Relaxed structures: AlP/MgS on AlP0.875Sb0.125(110)

Each layer is strained to the substrate's lattice, and an alloy is one quasirandom cell.

Bulk AlP, strained in its (110) plane (AlP), relaxed in r2SCAN+rVV10:
{"group": "Imm2", "cell": {"a": 3.828, "b": 3.925, "c": 5.551}, "sites": [["Al", "2a", 0, 0, 0.2517], ["P", "2b", 0, 0.5, 0.4983]]}

Bulk MgS, strained in its (110) plane (MgS), relaxed in r2SCAN+rVV10:
{"group": "Imm2", "cell": {"a": 3.925, "b": 4.064, "c": 5.551}, "sites": [["Mg", "2a", 0, 0, 0.0032], ["S", "2b", 0, 0.5, 0.2468]]}

A superlattice of the two layers (8 Al, 8 Mg, 8 P and 8 S atoms), relaxed in r2SCAN:
32
Lattice="3.9251 0 0 0 5.551 0 0 0 31.5666" pbc="T T T"
Al 0 0.052 1.005
P 1.963 4.296 0.969
P 0 1.544 2.849
Al 1.963 2.914 2.875
Al 0 0.133 4.772
P 1.963 4.314 4.794
P 0 1.54 6.689
Al 1.963 2.91 6.707
Al 0 0.134 8.605
P 1.963 4.315 8.623
P 0 1.539 10.518
Al 1.963 2.909 10.54
Al 0 0.139 12.436
P 1.963 4.32 12.463
P 0 1.52 14.342
Al 1.963 2.828 14.307
S 1.963 4.032 16.301
Mg 0 5.513 16.291
Mg 1.963 2.645 18.343
S 0 1.224 18.38
S 1.963 3.996 20.375
Mg 0 5.423 20.405
S 0 1.223 22.432
Mg 1.963 2.65 22.413
S 1.963 3.998 24.447
Mg 0 5.426 24.465
S 0 1.221 26.504
Mg 1.963 2.647 26.474
S 1.963 3.999 28.498
Mg 0 5.42 28.535
S 0 1.256 30.578
Mg 1.963 2.737 30.587
